Relaxed surfaces of Na4BaTi2Si10B2O30 (P-1)

Miller indices refer to the conventional cell with roughly a = 7.2 Å, b = 9.7 Å, c = 9.7 Å, alpha = 119.5°, beta = 91.9°, gamma = 91.5°. A slab's termination, or an adsorbate's site, needn't be the most stable one. Unless it was free, the lattice is the bulk crystal's, which may come from another functional.

A (100) slab (4 B, 2 Ba, 8 Na, 60 O, 20 Si and 4 Ti atoms), relaxed in r2SCAN:
98
Lattice="9.7362 0 0 -4.7971 8.4769 0 0 0 30.274" pbc="T T F"
O 5.815 1.287 6.142
Na -4.05 7.708 6.748
Na -0.834 6.04 7.1
O 7.897 2.647 7.424
O -1.971 7.876 7.442
Ti 6.339 1.644 7.627
O 3.166 1.952 8.074
O 0.251 4.084 8.053
O 7.395 0.086 8.314
O 2.634 4.522 8.342
O 1.027 6.303 8.341
O 5.363 6.286 8.323
O 5.209 3.558 8.436
Si 3.337 0.398 8.523
Si -1.142 3.493 8.593
B 1.288 4.884 8.738
O 4.993 0.327 8.826
Si 3.567 3.325 8.832
O -2.17 4.759 8.852
Si 5.948 4.993 8.98
Si 1.433 7.698 8.995
O 2.626 0.21 10.01
O -1.032 2.579 9.965
O 1.087 4.758 10.164
O 3.584 3.106 10.398
Ba 4.694 7.886 10.387
O 5.631 5.143 10.591
O 1.819 7.549 10.578
Si 3.042 0.148 11.605
Si -1.347 2.694 11.578
Si 1.046 4.455 11.697
B 3.438 2.949 11.8
O 6.836 3.097 11.798
O -0.565 7.519 11.778
Si 5.838 4.379 12.017
Si 1.037 7.389 12.011
O 3.616 1.54 12.19
O -0.438 3.928 12.161
O 8.786 1.304 12.267
O 2.102 3.386 12.266
O -3.115 8.165 12.341
O 1.263 5.852 12.539
O 4.436 3.764 12.551
O 4.197 7.144 12.989
O 6.447 5.411 13.079
O 1.63 8.419 13.059
Na 5.393 1.843 13.807
Na 1.199 1.985 13.8
Ti 8.212 0.184 13.891
Na -1.027 5.463 13.946
Ti -3.844 7.125 13.859
Na 3.168 5.325 13.951
O 7.658 1.898 14.671
O -2.059 7.368 14.69
O 0.171 0.166 14.761
O 3.106 1.459 15.211
O -0.067 3.545 15.2
O 2.686 7.62 15.408
O 2.266 3.925 15.485
O 5.32 6.006 15.482
O 4.806 3.383 15.589
O 0.751 5.769 15.56
Si -1.47 2.93 15.734
Si -1.466 8.399 15.738
O 7.269 4.213 15.951
B 0.93 4.36 15.951
O 0.137 8.268 15.97
Si 3.322 2.855 16.053
Si 1.326 7.161 16.144
Si 5.715 4.616 16.171
O 8.472 2.167 17.16
O -2.247 8.238 17.171
O 0.783 4.203 17.352
Ba 4.613 7.9 17.364
O 3.282 2.552 17.586
O 1.742 7.1 17.738
O 5.401 4.731 17.785
Si 8.156 2.317 18.771
Si -1.861 8.089 18.755
O 6.539 2.552 18.9
Si 0.801 3.985 18.918
O -0.624 6.983 18.923
B 3.081 2.426 19.012
Si 5.51 3.818 19.157
Si 1.031 6.912 19.226
O -0.84 3.751 19.315
O 3.342 1.006 19.409
O 8.741 1.023 19.427
O 1.735 2.787 19.408
O -3.027 7.224 19.435
O 4.117 3.227 19.697
O 1.204 5.358 19.675
Ti -1.971 5.667 20.124
O 6.206 4.665 20.326
O 1.542 7.911 20.307
Na 5.203 1.271 20.65
Na 3.621 8.077 21.003
O -1.446 6.024 21.609

A (100) slab with H added as an adsorbate (4 B, 2 Ba, 1 H, 8 Na, 60 O, 20 Si and 4 Ti atoms, net moment 1 μB), relaxed in r2SCAN with the first 28 atoms held:
99
Lattice="9.7362 0 0 -4.7971 8.4769 0 0 0 30.274" pbc="T T F"
O 5.815 1.287 6.142
Na -4.05 7.708 6.748
Na -0.834 6.04 7.1
O 7.897 2.647 7.424
O -1.971 7.876 7.442
Ti 6.339 1.644 7.627
O 3.166 1.952 8.074
O 0.251 4.084 8.053
O 7.395 0.086 8.314
O 2.634 4.522 8.342
O 1.027 6.303 8.341
O 5.363 6.286 8.323
O 5.209 3.558 8.436
Si 3.337 0.398 8.523
Si -1.142 3.493 8.593
B 1.288 4.884 8.738
O 4.993 0.327 8.826
Si 3.567 3.325 8.832
O -2.17 4.759 8.852
Si 5.948 4.993 8.98
Si 1.433 7.698 8.995
O 2.626 0.21 10.01
O -1.032 2.579 9.965
O 1.087 4.758 10.164
O 3.584 3.106 10.398
Ba 4.694 7.886 10.387
O 5.631 5.143 10.591
O 1.819 7.549 10.578
Si 3.041 0.15 11.603
Si -1.345 2.694 11.58
Si 1.05 4.456 11.699
B 3.442 2.947 11.801
O 6.839 3.098 11.805
O -0.568 7.518 11.769
Si 5.841 4.383 12.018
Si 1.032 7.388 12.009
O 3.622 1.539 12.19
O -0.431 3.922 12.169
O 8.779 1.309 12.281
O 2.106 3.388 12.27
O -3.131 8.182 12.316
O 1.262 5.853 12.541
O 4.44 3.763 12.551
O 4.202 7.137 12.979
O 6.451 5.411 13.081
O 1.629 8.42 13.053
Na 5.415 1.858 13.822
Na 1.168 1.986 13.792
Ti 8.207 0.156 13.88
Na 3.179 5.323 13.926
Ti -3.832 7.144 13.851
Na -1.075 5.421 13.973
O -2.025 7.44 14.603
O 7.637 1.834 14.746
O 0.164 0.157 14.764
O 3.115 1.555 15.198
O -0.07 3.454 15.285
O 2.689 7.475 15.4
O 2.238 4.005 15.507
O 5.422 6.05 15.504
O 4.801 3.473 15.601
O 0.606 5.744 15.6
Si -1.4 8.474 15.621
O 0.211 8.342 15.743
Si -1.486 2.859 15.812
O 7.289 4.171 16.005
B 0.883 4.346 15.999
Si 3.318 2.947 16.053
Si 1.267 7.141 16.07
Si 5.76 4.655 16.21
O -2.059 8.274 17.092
O 8.404 2.082 17.25
Ba 4.574 7.833 17.341
O 0.768 4.186 17.411
O 3.272 2.702 17.595
O 1.501 7.142 17.711
O 5.447 4.835 17.815
Si -1.842 8.275 18.688
Si 8.095 2.253 18.866
B 3.17 2.557 19.022
Si 0.782 3.948 18.978
O 6.535 2.7 19.054
Si 0.86 6.894 19.193
O -0.79 7.099 19.209
Si 5.553 4.018 19.251
O -3.247 7.772 19.266
O 3.508 1.145 19.355
O 8.411 0.841 19.535
O 1.803 2.804 19.491
O -0.704 3.456 19.454
O 4.136 3.399 19.715
O 1.104 5.385 19.699
H 2.382 8.453 19.925
O 1.506 7.993 20.188
O 6.135 4.941 20.405
Ti -2.595 6.531 20.72
Na 0.734 0.838 20.816
Na 5.223 1.462 20.756
O -2.881 7.566 22.008

A (100) slab (4 B, 2 Ba, 8 Na, 60 O, 20 Si and 4 Ti atoms), relaxed in r2SCAN+rVV10:
98
Lattice="9.6869 0 0 -4.7619 8.4399 0 0 0 30.2354" pbc="T T F"
O 5.763 1.279 7.422
Na -4.036 7.689 8.009
Na -0.83 5.994 8.352
O 7.866 2.637 8.675
O -1.95 7.833 8.692
Ti 6.303 1.644 8.9
O 3.129 1.945 9.332
O 0.278 4.047 9.308
O 7.364 0.087 9.587
O 2.649 4.525 9.615
O 1.016 6.277 9.602
O 5.358 6.251 9.572
O 5.203 3.524 9.702
Si 3.309 0.391 9.779
Si -1.114 3.46 9.855
B 1.294 4.864 9.998
O 4.961 0.334 10.104
Si 3.557 3.305 10.096
O -2.133 4.728 10.144
Si 5.935 4.964 10.245
Si 1.432 7.665 10.263
O -1.003 2.53 11.216
O 2.591 0.195 11.262
O 1.083 4.732 11.423
Ba 4.671 7.846 11.633
O 3.576 3.071 11.658
O 5.588 5.122 11.85
O 1.823 7.501 11.844
Si -1.349 2.66 12.823
Si 3.016 0.12 12.853
O 6.779 3.051 13.017
Si 1.037 4.413 12.953
O -0.572 7.435 13.02
B 3.418 2.908 13.057
Si 5.8 4.342 13.267
Si 1.031 7.331 13.269
O 3.615 1.5 13.44
O -0.455 3.902 13.408
O 8.736 1.278 13.523
O 2.074 3.321 13.511
O -3.11 8.119 13.588
O 4.398 3.735 13.815
O 1.27 5.799 13.805
O 4.167 7.093 14.226
O 6.425 5.359 14.333
O 1.601 8.37 14.319
Na 1.162 1.947 15.032
Ti 8.152 0.169 15.135
Na 5.343 1.819 15.064
Ti -3.831 7.075 15.1
Na 3.159 5.297 15.203
Na -1.022 5.425 15.171
O 7.583 1.885 15.902
O -2.042 7.314 15.916
O 0.154 0.151 16.009
O 3.051 1.445 16.431
O -0.077 3.509 16.421
O 2.67 7.565 16.647
O 2.248 3.923 16.724
O 5.272 5.966 16.713
O 4.777 3.342 16.827
O 0.706 5.744 16.795
Si -1.478 2.902 16.968
Si -1.472 8.353 16.966
O 7.229 4.193 17.219
B 0.903 4.336 17.178
O 0.131 8.249 17.215
Si 3.284 2.831 17.283
Si 5.67 4.584 17.413
Si 1.305 7.124 17.382
O 8.42 2.122 18.386
O -2.263 8.183 18.392
O 0.745 4.173 18.577
Ba 4.576 7.838 18.602
O 3.238 2.512 18.812
O 5.325 4.714 19.02
O 1.73 7.05 18.973
Si 8.073 2.28 19.99
Si -1.873 8.019 19.972
O 6.454 2.517 20.092
Si 0.765 3.939 20.14
O -0.64 6.91 20.132
B 3.027 2.38 20.237
Si 5.435 3.784 20.381
O -0.882 3.72 20.534
Si 1.012 6.853 20.456
O 3.305 0.967 20.634
O 1.672 2.719 20.621
O -3.043 7.157 20.648
O 8.651 0.993 20.664
O 4.043 3.198 20.928
O 1.192 5.299 20.904
Ti -1.982 5.6 21.335
O 1.51 7.851 21.543
O 6.142 4.607 21.56
Na 5.151 1.25 21.884
Na 3.596 7.995 22.227
O -1.442 5.965 22.814

A (100) slab (6 B, 3 Ba, 12 Na, 90 O, 30 Si and 6 Ti atoms), relaxed in r2SCAN+rVV10 with the first 61 atoms held:
147
Lattice="9.6869 0 0 -4.7619 8.4399 0 0 0 37.3871" pbc="T T F"
O 4.188 7.114 14.198
O 6.439 5.413 14.278
O 1.634 8.351 14.265
Na 5.396 1.819 15.038
Ti 8.153 0.137 15.142
Na 1.155 1.906 15.052
Ti -3.831 7.107 15.094
Na 3.166 5.338 15.184
Na -1.075 5.425 15.197
O 0.134 0.13 16.037
O 7.569 1.831 15.958
O -2.074 7.333 15.97
O 3.023 1.474 16.479
O -0.042 3.421 16.46
O 5.292 5.949 16.647
O 2.638 7.484 16.614
O 2.271 3.968 16.709
O 4.811 3.346 16.774
O 0.635 5.712 16.766
Si -1.457 2.839 17.003
Si -1.506 8.378 17.015
O 7.277 4.163 17.188
B 0.909 4.32 17.158
O 0.11 8.256 17.172
Si 3.317 2.88 17.265
Si 1.249 7.101 17.324
Si 5.721 4.582 17.351
O 8.412 2.059 18.441
O -2.268 8.252 18.459
O 0.786 4.178 18.572
Ba 4.523 7.643 18.694
O 3.334 2.668 18.815
O 5.395 4.786 18.946
O 1.626 7.034 18.928
Si 8.086 2.263 20.036
Si 0.803 3.965 20.122
Si -1.891 8.185 20.063
B 3.211 2.526 20.229
O 6.53 2.683 20.199
O -0.752 7.029 20.215
Si 5.577 4.007 20.384
Si 0.864 6.907 20.372
O 3.485 1.134 20.621
O -0.691 3.499 20.613
O 8.515 0.897 20.74
O 1.849 2.877 20.678
O -3.28 7.801 20.773
O 4.162 3.424 20.927
O 1.097 5.371 20.908
O 3.986 6.715 21.35
O 6.238 5.015 21.429
O 1.433 7.953 21.417
Na 5.195 1.42 22.19
Na 0.954 1.508 22.203
Ti 5.654 6.708 22.245
Na 2.965 4.939 22.335
Na -1.276 5.027 22.349
Ti 3.19 8.178 22.293
O 7.368 1.432 23.109
O -2.276 6.934 23.122
O 4.857 8.172 23.189
O 5.75 1.279 7.403
Na -4.059 7.708 8.003
Na -0.868 5.979 8.354
O 7.854 2.616 8.681
O -1.972 7.831 8.699
Ti 6.288 1.627 8.886
O 3.131 1.941 9.329
O 0.266 4.017 9.307
O 7.354 0.06 9.551
O 2.634 4.517 9.607
O 0.987 6.253 9.588
O 5.345 6.255 9.554
O 5.192 3.526 9.685
Si 3.304 0.388 9.779
Si -1.13 3.447 9.857
B 1.277 4.843 9.992
O 4.958 0.319 10.088
Si 3.551 3.305 10.09
O -2.143 4.725 10.121
Si 5.924 4.966 10.223
Si 1.425 7.64 10.235
O -1.032 2.529 11.229
O 2.596 0.205 11.269
O 1.067 4.71 11.419
Ba 4.677 7.863 11.625
O 3.572 3.081 11.654
O 5.582 5.123 11.826
O 1.824 7.473 11.811
Si -1.359 2.664 12.841
Si 3.035 0.141 12.858
O 6.77 3.062 13.046
Si 1.035 4.395 12.952
O -0.569 7.436 13.015
B 3.425 2.919 13.055
Si 1.036 7.311 13.238
Si 5.796 4.367 13.253
O 3.66 1.515 13.435
O -0.459 3.903 13.422
O 8.732 1.288 13.547
O 2.069 3.298 13.51
O -3.093 8.176 13.61
O 4.39 3.773 13.805
O 1.279 5.787 13.788
O 2.841 1.058 23.599
O -0.27 3.073 23.582
O 5.075 5.558 23.84
O 2.451 7.109 23.777
O 2.051 3.548 23.877
O 4.579 2.942 23.966
O 0.46 5.331 23.952
Si 8.01 2.478 24.134
Si -1.677 7.974 24.149
O 7.037 3.784 24.341
B 0.695 3.927 24.332
Si 3.085 2.45 24.435
O -0.072 7.849 24.373
Si 5.479 4.182 24.546
Si 1.085 6.704 24.53
O 8.225 1.723 25.561
O -2.465 7.812 25.577
O 0.548 3.764 25.733
Ba 4.368 7.422 25.762
O 3.053 2.136 25.968
O 1.524 6.641 26.118
O 5.152 4.316 26.158
Si 7.883 1.879 27.164
Si -2.067 7.645 27.153
O 6.263 2.12 27.266
Si 0.569 3.54 27.297
O -0.838 6.526 27.299
B 2.843 2.003 27.395
Si 5.25 3.398 27.53
Si 0.816 6.457 27.608
O -1.072 3.32 27.702
O 3.133 0.593 27.799
O 8.461 0.591 27.833
O 1.486 2.328 27.78
O -3.234 6.786 27.836
O 3.854 2.828 28.08
O 0.989 4.905 28.058
Ti -2.168 5.219 28.501
O 5.953 4.23 28.706
O 1.33 7.454 28.689
Na 4.988 0.867 29.033
Na 3.417 7.578 29.385
O -1.63 5.567 29.984
